Relaxed structures from a DFT study of the aqueous cleavage of the Si-O bond of SiF3-OSO2OH (a cluster model of SiO2 in sulfuric acid) by HF2⁻; 3 further explicit waters

They can include metastable forms and fragments. Learned potentials proposed many of the starting structures.

The reactants' complex (5 F, 8 H, 7 O, 1 S and 1 Si atoms, charge -1, singlet), relaxed in B3LYP-D4 in a continuum of water:
22
pbc="F F F"
O -2.424 -2.65 -0.258
S -1.181 -1.921 -0.33
O -0.823 -1.475 -1.669
O -0.086 -2.505 0.421
O -1.446 -0.519 0.496
Si -2.473 0.706 0.278
F -2.479 1.675 1.524
F -3.951 0.113 0.233
F -2.355 1.489 -1.09
F 1.432 0.834 2.283
F 3.112 -0.242 -1.198
O 1 0.619 -1.876
O -0.01 1.898 0.25
O 2.195 -1.139 1.166
H 0.656 1.172 -1.12
H 0.381 -0.144 -1.918
H -0.015 2.867 0.267
H 2.178 0.147 -1.517
H 0.509 1.618 1.037
H 1.767 -0.031 1.805
H 2.614 -0.857 0.318
H 1.4 -1.657 0.899

The products' complex (5 F, 8 H, 7 O, 1 S and 1 Si atoms, charge -1, singlet), relaxed in B3LYP-D4 in a continuum of water:
22
pbc="F F F"
O -0.588 1.994 -1.775
S -0.227 0.856 -2.639
O -0.507 1.107 -4.032
O -0.76 -0.408 -2.12
O 1.361 0.726 -2.566
Si 1.542 -1.323 0.967
F 1.993 -0.929 -0.641
F 0.894 -1.629 2.479
F 1.611 -2.952 0.585
F 1.407 0.381 1.27
F 3.123 -1.295 1.501
O -2.209 0.055 1.624
O -0.574 1.896 0.789
O -0.236 -1.308 0.337
H -3.091 -0.045 1.229
H -0.41 -0.99 -0.591
H 1.64 0.164 -1.792
H 0.259 1.371 1.003
H -0.618 1.94 -0.232
H -1.327 1.298 1.109
H -2.339 0.006 2.586
H -0.942 -0.915 0.91

An intermediate (5 F, 8 H, 7 O, 1 S and 1 Si atoms, charge -1, singlet), relaxed in B3LYP-D4 in a continuum of water:
22
pbc="F F F"
O -0.095 0.626 -2.306
S 0.695 -0.614 -2.233
O 0.496 -1.502 -3.36
O 2.153 -0.298 -2.089
O 0.332 -1.316 -0.919
Si -1.257 -1.584 -0.047
F -2.075 -1.669 -1.498
F -0.953 -3.219 0.009
F -2.66 -1.694 0.853
F -0.361 -1.318 1.391
F 2.878 0.905 -0.178
O 1.349 0.538 1.816
O -1.546 0.286 -0.145
O -0.703 2.093 1.719
H 2.544 0.375 -1.035
H 1.964 0.69 1.026
H 0.814 -0.29 1.636
H 0.646 1.275 1.823
H -1.111 0.657 -0.961
H -1.287 0.875 0.61
H -1.182 2.204 2.558
H -0.642 2.981 1.328

An intermediate (5 F, 8 H, 7 O, 1 S and 1 Si atoms, charge -1, singlet), relaxed in B3LYP-D4 in a continuum of water:
22
pbc="F F F"
O -0.908 1.46 1.907
S -0.262 0.157 2.023
O -0.61 -0.607 3.189
O 1.292 0.403 2.136
O -0.476 -0.553 0.729
Si 0.027 -2.21 -0.1
F -1.096 -1.743 -1.299
F -1.204 -2.955 0.762
F 0.429 -3.608 -0.924
F 1.118 -2.491 1.14
F 1.22 -1.31 -0.939
O -0.472 2.343 -0.622
O 1.855 1.193 -0.32
O -1.65 0.745 -2.131
H 2.716 1.547 -0.594
H 1.76 0.296 -0.721
H -0.783 2.159 0.307
H 0.489 2.028 -0.627
H -2.614 0.856 -2.112
H 1.647 0.784 1.272
H -1.476 -0.172 -1.812
H -1.004 1.677 -1.261

An intermediate (5 F, 8 H, 7 O, 1 S and 1 Si atoms, charge -1, singlet), relaxed in B3LYP-D4 in a continuum of water:
22
pbc="F F F"
O 1.847 1.411 -0.746
S 1.297 1.566 0.601
O 0.055 2.353 0.607
O 2.258 2.022 1.581
O 0.779 0.129 1.046
Si 1.446 -1.422 1.03
F -0.117 -2.025 1.299
F 1.92 -2.15 2.409
F 1.479 -2.211 -0.402
F 3.001 -0.875 0.784
F -1.589 0.281 -2.579
O -2.137 1.258 -0.262
O 0.728 -0.242 -2.566
O -2.512 -0.746 1.222
H -0.554 0.026 -2.575
H 1.163 0.399 -1.944
H -1.288 1.71 0.059
H -1.951 0.895 -1.182
H -2.755 -0.489 2.126
H 0.883 -1.121 -2.177
H -1.649 -1.209 1.302
H -2.305 0.439 0.367
